Relaxed structures from a DFT study of these cases:
- a 2-atom Au cluster on bare GaAs(110)
- a single Au adatom on bare GaAs(110)
- a 3-atom Au cluster on bare GaAs(110)
- a 4-atom Au cluster on bare GaAs(110)
- a 5-atom Au cluster on bare GaAs(110)
- a 6-atom Au cluster on bare GaAs(110)

They can include metastable forms and reference structures, such as a clean host or a free molecule. Learned potentials proposed many of the starting structures, and made any amorphous part.

A slab (As30Au5Ga30, net moment 1 μB), relaxed in PBEsol with the first 24 atoms held:
65
Lattice="11.9803 0 0 0 11.2952 0 0 0 27" pbc="T T F"
As 1.997 1.584 2
As 5.99 1.584 2
As 9.984 1.584 2
As 1.997 7.231 2
As 5.99 7.231 2
As 9.984 7.231 2
Ga 0 0.396 2.671
Ga 3.993 0.396 2.671
Ga 7.987 0.396 2.671
Ga 0 6.044 2.671
Ga 3.993 6.044 2.671
Ga 7.987 6.044 2.671
Ga 1.997 2.787 4.159
Ga 5.99 2.787 4.159
Ga 9.984 2.787 4.159
As 0 4.21 4.238
As 3.993 4.21 4.238
As 7.987 4.21 4.238
Ga 1.997 8.434 4.159
Ga 5.99 8.434 4.159
Ga 9.984 8.434 4.159
As 0 9.858 4.238
As 3.993 9.858 4.238
As 7.987 9.858 4.238
Ga 3.982 0 6.227
Ga 7.998 0 6.227
As 1.986 1.425 6.221
As 5.99 1.418 6.218
As 9.993 1.425 6.22
Ga 0 5.643 6.236
As 1.99 7.08 6.238
As 5.99 7.082 6.227
As 9.99 7.079 6.238
Ga 3.995 5.645 6.253
Ga 7.986 5.644 6.255
Ga 0 11.276 6.265
Ga 2.005 2.819 8.241
Ga 5.991 2.814 8.242
Ga 9.976 2.819 8.24
As 3.954 9.796 8.18
As 8.024 9.792 8.178
As 0 4.231 8.254
As 3.999 4.248 8.269
As 7.982 4.249 8.274
Ga 1.925 8.391 8.337
Ga 5.988 8.41 8.307
Ga 10.055 8.391 8.338
As 0 9.935 8.32
Ga 3.88 0.29 9.758
Ga 8.104 0.286 9.755
Ga 11.978 6.055 9.861
Ga 3.979 5.923 10.068
Ga 7.995 5.929 10.071
As 5.993 1.331 10.271
As 1.982 1.59 10.401
As 10.006 1.58 10.395
As 1.978 7.257 10.525
As 5.986 7.3 10.48
As 9.999 7.258 10.526
Ga 0.007 11.274 10.463
Au 3.239 3.331 11.532
Au 8.749 3.316 11.529
Au 5.995 3.246 11.717
Au 4.604 5.397 12.479
Au 7.403 5.387 12.486

A slab (As30Au5Ga30, net moment 1 μB), relaxed in rev-vdW-DF2 with the first 24 atoms held:
65
Lattice="11.9803 0 0 0 11.2952 0 0 0 27" pbc="T T F"
As 1.997 1.584 2
As 5.99 1.584 2
As 9.984 1.584 2
As 1.997 7.231 2
As 5.99 7.231 2
As 9.984 7.231 2
Ga 0 0.396 2.671
Ga 3.993 0.396 2.671
Ga 7.987 0.396 2.671
Ga 0 6.044 2.671
Ga 3.993 6.044 2.671
Ga 7.987 6.044 2.671
Ga 1.997 2.787 4.159
Ga 5.99 2.787 4.159
Ga 9.984 2.787 4.159
As 0 4.21 4.238
As 3.993 4.21 4.238
As 7.987 4.21 4.238
Ga 1.997 8.434 4.159
Ga 5.99 8.434 4.159
Ga 9.984 8.434 4.159
As 0 9.858 4.238
As 3.993 9.858 4.238
As 7.987 9.858 4.238
As 1.986 1.438 6.262
As 5.99 1.43 6.26
As 9.994 1.438 6.262
Ga 0 5.627 6.277
Ga 3.995 5.623 6.301
Ga 7.986 5.622 6.303
As 1.992 7.079 6.274
As 5.99 7.079 6.26
As 9.989 7.078 6.274
Ga 0 11.267 6.306
Ga 3.981 11.29 6.262
Ga 7.999 11.29 6.262
As 3.953 9.798 8.239
As 8.025 9.796 8.237
Ga 2.003 2.807 8.328
Ga 5.991 2.802 8.331
Ga 9.977 2.807 8.329
As 0 4.241 8.339
As 4.001 4.259 8.369
As 7.98 4.261 8.373
Ga 1.923 8.374 8.411
Ga 5.988 8.395 8.373
Ga 10.056 8.374 8.411
As 0 9.935 8.387
Ga 3.872 0.25 9.898
Ga 8.111 0.245 9.896
Ga 11.978 6.043 10.014
Ga 3.99 5.928 10.222
Ga 7.984 5.934 10.223
As 5.993 1.317 10.396
As 1.956 1.569 10.516
As 10.031 1.56 10.511
As 5.986 7.352 10.596
Ga 0.006 11.179 10.63
As 1.982 7.287 10.652
As 9.996 7.289 10.653
Au 3.166 3.329 11.721
Au 8.823 3.311 11.723
Au 5.994 3.235 11.88
Au 4.566 5.394 12.686
Au 7.441 5.385 12.693

A slab (As30Au5Ga30, net moment 1 μB), relaxed in PBEsol with the first 24 atoms held:
65
Lattice="11.9803 0 0 0 11.2952 0 0 0 27" pbc="T T F"
As 1.997 1.584 2
As 5.99 1.584 2
As 9.984 1.584 2
As 1.997 7.231 2
As 5.99 7.231 2
As 9.984 7.231 2
Ga 0 0.396 2.671
Ga 3.993 0.396 2.671
Ga 7.987 0.396 2.671
Ga 0 6.044 2.671
Ga 3.993 6.044 2.671
Ga 7.987 6.044 2.671
Ga 1.997 2.787 4.159
Ga 5.99 2.787 4.159
Ga 9.984 2.787 4.159
As 0 4.21 4.238
As 3.993 4.21 4.238
As 7.987 4.21 4.238
Ga 1.997 8.434 4.159
Ga 5.99 8.434 4.159
Ga 9.984 8.434 4.159
As 0 9.858 4.238
As 3.993 9.858 4.238
As 7.987 9.858 4.238
As 2.001 1.431 6.239
As 5.994 1.439 6.245
As 9.983 1.436 6.243
Ga 7.983 5.628 6.245
Ga 4.009 5.655 6.226
Ga 11.958 5.663 6.22
As 1.996 7.057 6.199
As 6.014 7.088 6.242
As 9.951 7.088 6.24
Ga -0.001 11.29 6.236
Ga 4.001 11.288 6.24
Ga 7.988 11.289 6.258
Ga 1.991 2.895 8.234
As 0.01 4.333 8.245
As 4.014 9.744 8.181
As 11.957 9.729 8.162
Ga 5.935 2.874 8.257
Ga 10.032 2.864 8.261
As 7.988 4.236 8.283
As 3.974 4.336 8.264
Ga 1.998 8.278 8.322
As 7.985 9.935 8.319
Ga 6.042 8.38 8.362
Ga 9.928 8.373 8.363
Ga 11.805 0.218 9.724
Ga 4.113 0.254 9.734
Ga 7.96 0.545 9.911
Ga 8.007 6.073 9.89
As 1.96 1.254 10.136
Ga 4.071 5.871 10.218
Ga 11.934 5.851 10.21
As 5.855 1.741 10.504
As 10.082 1.702 10.502
As 6.034 7.28 10.557
As 9.988 7.272 10.56
As 2.054 7.394 10.604
Au 11.578 3.594 11.424
Au 4.528 3.709 11.527
Au 1.929 5.06 11.637
Au 2.083 2.432 12.199
Au 3.118 4.114 13.902

A slab (As30Au5Ga30, net moment 1 μB), relaxed in rev-vdW-DF2 with the first 24 atoms held:
65
Lattice="11.9803 0 0 0 11.2952 0 0 0 27" pbc="T T F"
As 1.997 1.584 2
As 5.99 1.584 2
As 9.984 1.584 2
As 1.997 7.231 2
As 5.99 7.231 2
As 9.984 7.231 2
Ga 0 0.396 2.671
Ga 3.993 0.396 2.671
Ga 7.987 0.396 2.671
Ga 0 6.044 2.671
Ga 3.993 6.044 2.671
Ga 7.987 6.044 2.671
Ga 1.997 2.787 4.159
Ga 5.99 2.787 4.159
Ga 9.984 2.787 4.159
As 0 4.21 4.238
As 3.993 4.21 4.238
As 7.987 4.21 4.238
Ga 1.997 8.434 4.159
Ga 5.99 8.434 4.159
Ga 9.984 8.434 4.159
As 0 9.858 4.238
As 3.993 9.858 4.238
As 7.987 9.858 4.238
As 1.996 7.058 6.236
As 2 1.443 6.284
As 9.984 1.45 6.287
As 5.993 1.452 6.287
Ga 4.007 5.633 6.272
Ga 7.984 5.609 6.288
Ga 11.961 5.639 6.267
As 6.011 7.084 6.277
As 9.955 7.084 6.275
Ga 4.001 11.284 6.273
Ga 7.988 11.286 6.291
Ga 11.978 11.285 6.271
As 4.013 9.749 8.24
As 11.961 9.737 8.226
Ga 1.993 2.885 8.325
As 0.009 4.339 8.337
Ga 10.032 2.844 8.36
Ga 5.937 2.858 8.352
As 7.99 4.244 8.369
As 3.977 4.344 8.352
Ga 1.998 8.263 8.397
Ga 6.039 8.361 8.434
Ga 9.934 8.357 8.434
As 7.986 9.924 8.364
Ga 4.116 0.228 9.863
Ga 11.805 0.187 9.868
Ga 8.009 6.065 10.037
Ga 7.962 0.471 10.058
As 1.962 1.249 10.276
Ga 11.929 5.85 10.344
Ga 4.075 5.869 10.353
As 5.872 1.723 10.636
As 10.068 1.684 10.642
As 6.033 7.315 10.683
As 9.993 7.309 10.685
As 2.056 7.426 10.725
Au 11.525 3.63 11.639
Au 4.577 3.735 11.719
Au 1.927 5.07 11.808
Au 2.094 2.41 12.379
Au 3.099 4.12 14.121

A slab (As30Au6Ga30), relaxed in r2SCAN+rVV10 with the first 24 atoms held:
66
Lattice="11.9803 0 0 0 11.2952 0 0 0 27" pbc="T T F"
As 1.997 1.584 2
As 5.99 1.584 2
As 9.984 1.584 2
As 1.997 7.231 2
As 5.99 7.231 2
As 9.984 7.231 2
Ga 0 0.396 2.671
Ga 3.993 0.396 2.671
Ga 7.987 0.396 2.671
Ga 0 6.044 2.671
Ga 3.993 6.044 2.671
Ga 7.987 6.044 2.671
Ga 1.997 2.787 4.159
Ga 5.99 2.787 4.159
Ga 9.984 2.787 4.159
As 0 4.21 4.238
As 3.993 4.21 4.238
As 7.987 4.21 4.238
Ga 1.997 8.434 4.159
Ga 5.99 8.434 4.159
Ga 9.984 8.434 4.159
As 0 9.858 4.238
As 3.993 9.858 4.238
As 7.987 9.858 4.238
Ga 11.974 0.005 6.232
As 2.006 1.421 6.232
As 5.997 1.438 6.248
As 9.971 1.432 6.231
Ga 7.968 5.617 6.243
Ga 4.005 5.66 6.224
Ga 11.977 5.662 6.215
As 9.945 7.047 6.199
As 2 7.064 6.206
As 6.014 7.08 6.238
Ga 4.007 11.281 6.241
Ga 7.983 11.28 6.262
As 11.957 9.774 8.125
Ga 2.01 2.905 8.219
As 0.008 4.301 8.213
As 3.992 4.33 8.247
Ga 9.971 8.394 8.244
As 4.015 9.723 8.165
Ga 10.031 2.834 8.253
Ga 5.957 2.878 8.261
As 8.008 4.261 8.304
Ga 1.962 8.313 8.319
As 7.99 9.909 8.322
Ga 6.032 8.364 8.357
Ga 4.118 0.209 9.73
Ga 7.993 0.495 9.929
As 1.91 1.105 9.942
Ga 7.898 6.07 9.957
Ga 11.681 11.138 10.086
Ga 0.05 5.748 10.216
Ga 4.002 5.819 10.249
As 10.074 1.654 10.427
As 10.042 7.163 10.391
As 5.885 1.643 10.466
As 1.985 7.33 10.555
As 5.949 7.28 10.58
Au 4.413 3.552 11.471
Au 11.543 3.551 11.467
Au 2.009 4.793 11.6
Au 11.084 9.094 11.581
Au 1.988 2.162 12.113
Au 0.737 11.01 12.315

A slab (As30Au6Ga30), relaxed in r2SCAN+rVV10 with the first 24 atoms held:
66
Lattice="11.9803 0 0 0 11.2952 0 0 0 27" pbc="T T F"
As 1.997 1.584 2
As 5.99 1.584 2
As 9.984 1.584 2
As 1.997 7.231 2
As 5.99 7.231 2
As 9.984 7.231 2
Ga 0 0.396 2.671
Ga 3.993 0.396 2.671
Ga 7.987 0.396 2.671
Ga 0 6.044 2.671
Ga 3.993 6.044 2.671
Ga 7.987 6.044 2.671
Ga 1.997 2.787 4.159
Ga 5.99 2.787 4.159
Ga 9.984 2.787 4.159
As 0 4.21 4.238
As 3.993 4.21 4.238
As 7.987 4.21 4.238
Ga 1.997 8.434 4.159
Ga 5.99 8.434 4.159
Ga 9.984 8.434 4.159
As 0 9.858 4.238
As 3.993 9.858 4.238
As 7.987 9.858 4.238
As 2.015 1.415 6.228
As 5.98 1.39 6.182
As 9.993 1.4 6.201
Ga 11.977 5.644 6.242
Ga 3.978 5.655 6.236
Ga 7.979 5.662 6.232
As 5.976 7.087 6.233
As 9.983 7.089 6.231
Ga 0.018 11.283 6.244
Ga 3.991 11.261 6.248
Ga 7.991 11.278 6.241
As 1.985 7.099 6.254
Ga 5.987 2.771 8.19
As 11.967 4.131 8.195
As 4.007 4.228 8.229
As 7.968 4.182 8.166
Ga 9.928 8.54 8.23
Ga 9.918 2.719 8.264
Ga 2.019 2.785 8.274
Ga 2.011 8.45 8.339
Ga 6.064 8.446 8.297
As 0.004 9.894 8.282
As 4.019 9.877 8.291
As 7.971 9.97 8.276
Ga 0.195 5.911 9.781
Ga 0.041 0.422 9.885
Ga 3.866 0.426 9.866
Ga 4.051 6.033 9.857
Ga 7.932 5.61 10.136
As 10.041 6.959 10.108
As 5.963 1.532 10.298
As 9.864 1.408 10.368
As 6.076 7.224 10.443
As 1.957 1.699 10.524
As 2.048 7.22 10.511
Ga 7.837 11.175 10.476
Au 6.562 3.54 11.545
Au 9.281 3.457 11.55
Au 7.206 9.263 11.789
Au 9.517 7.817 12.259
Au 7.971 5.513 12.688
Au 7.657 7.764 14.115

A slab (As30Au6Ga30), relaxed in r2SCAN+rVV10 with the first 24 atoms held:
66
Lattice="11.9803 0 0 0 11.2952 0 0 0 27" pbc="T T F"
As 1.997 1.584 2
As 5.99 1.584 2
As 9.984 1.584 2
As 1.997 7.231 2
As 5.99 7.231 2
As 9.984 7.231 2
Ga 0 0.396 2.671
Ga 3.993 0.396 2.671
Ga 7.987 0.396 2.671
Ga 0 6.044 2.671
Ga 3.993 6.044 2.671
Ga 7.987 6.044 2.671
Ga 1.997 2.787 4.159
Ga 5.99 2.787 4.159
Ga 9.984 2.787 4.159
As 0 4.21 4.238
As 3.993 4.21 4.238
As 7.987 4.21 4.238
Ga 1.997 8.434 4.159
Ga 5.99 8.434 4.159
Ga 9.984 8.434 4.159
As 0 9.858 4.238
As 3.993 9.858 4.238
As 7.987 9.858 4.238
As 1.994 1.424 6.218
As 5.99 1.415 6.213
As 9.986 1.424 6.218
Ga 0 5.634 6.246
As 1.984 7.078 6.238
As 5.99 7.068 6.207
As 9.996 7.078 6.238
Ga 0 11.29 6.239
Ga 3.989 11.287 6.225
Ga 7.992 11.287 6.225
Ga 3.994 5.645 6.252
Ga 7.986 5.645 6.252
Ga 5.991 2.835 8.217
Ga 2.035 2.863 8.209
Ga 9.946 2.864 8.209
As 3.987 9.771 8.165
As 7.993 9.77 8.165
As 0 4.235 8.276
As 4.016 4.284 8.278
As 7.965 4.284 8.278
Ga 5.99 8.322 8.322
As 0 9.891 8.269
Ga 1.977 8.373 8.352
Ga 10.003 8.373 8.352
Ga 3.933 0.238 9.745
Ga 8.05 0.238 9.745
Ga 0 0.424 9.86
Ga 0.001 6.067 9.896
As 5.991 1.352 10.262
Ga 3.982 5.819 10.256
Ga 7.999 5.82 10.258
As 2.059 1.588 10.387
As 9.922 1.589 10.388
As 1.994 7.25 10.518
As 5.99 7.245 10.474
As 9.988 7.25 10.518
Au 3.119 3.575 11.458
Au 8.857 3.575 11.458
Au 5.986 3.31 11.646
Au 4.553 5.355 12.749
Au 7.424 5.355 12.748
Au 5.989 6.62 14.525

A slab (As30Au6Ga30), relaxed in PBEsol with the first 24 atoms held:
66
Lattice="11.9803 0 0 0 11.2952 0 0 0 27" pbc="T T F"
As 1.997 1.584 2
As 5.99 1.584 2
As 9.984 1.584 2
As 1.997 7.231 2
As 5.99 7.231 2
As 9.984 7.231 2
Ga 0 0.396 2.671
Ga 3.993 0.396 2.671
Ga 7.987 0.396 2.671
Ga 0 6.044 2.671
Ga 3.993 6.044 2.671
Ga 7.987 6.044 2.671
Ga 1.997 2.787 4.159
Ga 5.99 2.787 4.159
Ga 9.984 2.787 4.159
As 0 4.21 4.238
As 3.993 4.21 4.238
As 7.987 4.21 4.238
Ga 1.997 8.434 4.159
Ga 5.99 8.434 4.159
Ga 9.984 8.434 4.159
As 0 9.858 4.238
As 3.993 9.858 4.238
As 7.987 9.858 4.238
Ga 11.975 0.018 6.225
As 2.008 1.431 6.243
As 9.965 1.437 6.234
Ga 7.967 5.615 6.246
Ga 4.005 5.664 6.227
Ga 11.976 5.667 6.215
As 2.001 7.072 6.216
As 6.016 7.086 6.244
As 9.94 7.051 6.203
Ga 4.005 11.285 6.244
As 5.995 1.449 6.257
Ga 7.977 11.283 6.265
As 11.953 9.767 8.109
As 0.006 4.295 8.213
As 4.011 9.72 8.166
Ga 10.024 2.831 8.265
Ga 2.019 2.902 8.251
Ga 5.953 2.891 8.275
As 8.007 4.275 8.32
As 3.99 4.355 8.273
Ga 1.956 8.305 8.347
Ga 9.96 8.392 8.255
As 7.987 9.925 8.336
Ga 6.036 8.369 8.366
Ga 4.138 0.223 9.719
Ga 7.979 0.534 9.936
As 1.899 1.067 9.946
Ga 7.884 6.099 9.967
Ga 11.631 11.124 10.069
Ga 0.019 5.752 10.199
Ga 3.995 5.86 10.267
As 10.041 7.188 10.42
As 5.87 1.685 10.493
As 10.08 1.674 10.458
As 5.937 7.321 10.611
As 1.933 7.363 10.615
Au 11.558 3.533 11.439
Au 4.381 3.555 11.442
Au 1.994 4.83 11.566
Au 11.213 9.067 11.568
Au 1.99 2.209 12.078
Au 0.832 11.035 12.24

A slab (As30Au6Ga30), relaxed in rev-vdW-DF2 with the first 24 atoms held:
66
Lattice="11.9803 0 0 0 11.2952 0 0 0 27" pbc="T T F"
As 1.997 1.584 2
As 5.99 1.584 2
As 9.984 1.584 2
As 1.997 7.231 2
As 5.99 7.231 2
As 9.984 7.231 2
Ga 0 0.396 2.671
Ga 3.993 0.396 2.671
Ga 7.987 0.396 2.671
Ga 0 6.044 2.671
Ga 3.993 6.044 2.671
Ga 7.987 6.044 2.671
Ga 1.997 2.787 4.159
Ga 5.99 2.787 4.159
Ga 9.984 2.787 4.159
As 0 4.21 4.238
As 3.993 4.21 4.238
As 7.987 4.21 4.238
Ga 1.997 8.434 4.159
Ga 5.99 8.434 4.159
Ga 9.984 8.434 4.159
As 0 9.858 4.238
As 3.993 9.858 4.238
As 7.987 9.858 4.238
As 2.001 7.071 6.248
As 9.947 7.052 6.239
As 2.007 1.437 6.28
As 9.973 1.445 6.274
As 5.998 1.454 6.292
Ga 4.007 5.643 6.273
Ga 7.969 5.601 6.287
Ga 11.979 5.644 6.263
As 6.016 7.086 6.28
Ga 4.008 11.278 6.277
Ga 7.983 11.275 6.301
Ga 11.976 11.292 6.277
As 4.013 9.727 8.229
As 11.96 9.782 8.218
Ga 2.021 2.893 8.322
As 0.011 4.306 8.309
Ga 9.97 8.379 8.326
Ga 10.034 2.812 8.354
Ga 5.953 2.856 8.364
As 8.006 4.259 8.384
As 3.998 4.35 8.354
Ga 1.961 8.294 8.409
Ga 6.036 8.35 8.442
As 7.991 9.912 8.389
Ga 4.136 0.184 9.868
Ga 7.996 0.47 10.076
As 1.91 1.093 10.085
Ga 7.869 6.051 10.096
Ga 11.673 11.127 10.229
Ga 0.051 5.758 10.337
Ga 4.003 5.849 10.38
As 10.028 7.173 10.517
As 5.889 1.66 10.625
As 10.08 1.676 10.582
As 5.943 7.337 10.73
As 1.976 7.38 10.707
Au 4.441 3.583 11.643
Au 11.525 3.574 11.649
Au 2.011 4.824 11.771
Au 11.066 9.085 11.758
Au 2 2.17 12.281
Au 0.749 11.002 12.497

A slab (As30Au6Ga30), relaxed in PBEsol with the first 24 atoms held:
66
Lattice="11.9803 0 0 0 11.2952 0 0 0 27" pbc="T T F"
As 1.997 1.584 2
As 5.99 1.584 2
As 9.984 1.584 2
As 1.997 7.231 2
As 5.99 7.231 2
As 9.984 7.231 2
Ga 0 0.396 2.671
Ga 3.993 0.396 2.671
Ga 7.987 0.396 2.671
Ga 0 6.044 2.671
Ga 3.993 6.044 2.671
Ga 7.987 6.044 2.671
Ga 1.997 2.787 4.159
Ga 5.99 2.787 4.159
Ga 9.984 2.787 4.159
As 0 4.21 4.238
As 3.993 4.21 4.238
As 7.987 4.21 4.238
Ga 1.997 8.434 4.159
Ga 5.99 8.434 4.159
Ga 9.984 8.434 4.159
As 0 9.858 4.238
As 3.993 9.858 4.238
As 7.987 9.858 4.238
As 1.994 1.428 6.222
As 5.99 1.42 6.217
As 9.986 1.428 6.222
Ga 0 5.638 6.246
As 1.983 7.085 6.243
As 5.99 7.074 6.214
As 9.998 7.085 6.243
Ga 0 11.293 6.242
Ga 3.989 11.29 6.228
Ga 7.991 11.29 6.228
Ga 3.993 5.648 6.255
Ga 7.987 5.648 6.255
Ga 5.99 2.828 8.233
Ga 2.035 2.862 8.219
Ga 9.945 2.862 8.219
As 3.986 9.766 8.168
As 7.994 9.766 8.168
As 0 4.236 8.275
As 4.017 4.286 8.286
As 7.963 4.287 8.287
Ga 5.99 8.317 8.342
As 0 9.9 8.281
Ga 1.972 8.37 8.369
Ga 10.008 8.37 8.369
Ga 3.928 0.255 9.733
Ga 8.052 0.255 9.733
Ga 0 0.458 9.862
Ga 0 6.072 9.888
As 5.99 1.36 10.284
Ga 3.983 5.831 10.25
Ga 7.998 5.831 10.251
As 2.069 1.616 10.411
As 9.911 1.616 10.411
As 1.991 7.256 10.544
As 5.99 7.255 10.514
As 9.99 7.256 10.544
Au 3.162 3.582 11.445
Au 8.815 3.581 11.445
Au 5.988 3.349 11.622
Au 4.575 5.385 12.738
Au 7.403 5.384 12.738
Au 5.989 6.635 14.532

A slab (As30Au6Ga30), relaxed in rev-vdW-DF2 with the first 24 atoms held:
66
Lattice="11.9803 0 0 0 11.2952 0 0 0 27" pbc="T T F"
As 1.997 1.584 2
As 5.99 1.584 2
As 9.984 1.584 2
As 1.997 7.231 2
As 5.99 7.231 2
As 9.984 7.231 2
Ga 0 0.396 2.671
Ga 3.993 0.396 2.671
Ga 7.987 0.396 2.671
Ga 0 6.044 2.671
Ga 3.993 6.044 2.671
Ga 7.987 6.044 2.671
Ga 1.997 2.787 4.159
Ga 5.99 2.787 4.159
Ga 9.984 2.787 4.159
As 0 4.21 4.238
As 3.993 4.21 4.238
As 7.987 4.21 4.238
Ga 1.997 8.434 4.159
Ga 5.99 8.434 4.159
Ga 9.984 8.434 4.159
As 0 9.858 4.238
As 3.993 9.858 4.238
As 7.987 9.858 4.238
As 5.99 7.073 6.249
As 1.995 1.441 6.262
As 5.99 1.433 6.26
As 9.985 1.441 6.262
Ga 0 5.621 6.288
Ga 3.994 5.626 6.302
Ga 7.986 5.626 6.302
As 1.985 7.083 6.279
As 9.995 7.083 6.279
Ga 0 11.287 6.277
Ga 3.989 11.284 6.264
Ga 7.991 11.284 6.263
As 3.988 9.767 8.228
As 7.992 9.767 8.228
Ga 2.036 2.848 8.309
Ga 5.99 2.814 8.325
Ga 9.943 2.848 8.309
As 0 9.885 8.331
As 0 4.245 8.359
As 4.018 4.295 8.385
As 7.962 4.296 8.385
Ga 1.977 8.35 8.441
Ga 5.99 8.296 8.412
Ga 10.004 8.35 8.441
Ga 3.926 0.214 9.873
Ga 8.055 0.214 9.873
Ga 0 0.399 9.987
Ga 0 6.062 10.039
As 5.99 1.353 10.416
Ga 3.987 5.84 10.398
Ga 7.994 5.841 10.399
As 2.056 1.6 10.532
As 9.923 1.6 10.532
As 5.99 7.297 10.634
As 1.993 7.293 10.673
As 9.988 7.293 10.673
Au 3.108 3.591 11.64
Au 8.87 3.591 11.641
Au 5.989 3.34 11.808
Au 4.544 5.393 12.944
Au 7.434 5.394 12.944
Au 5.989 6.743 14.687
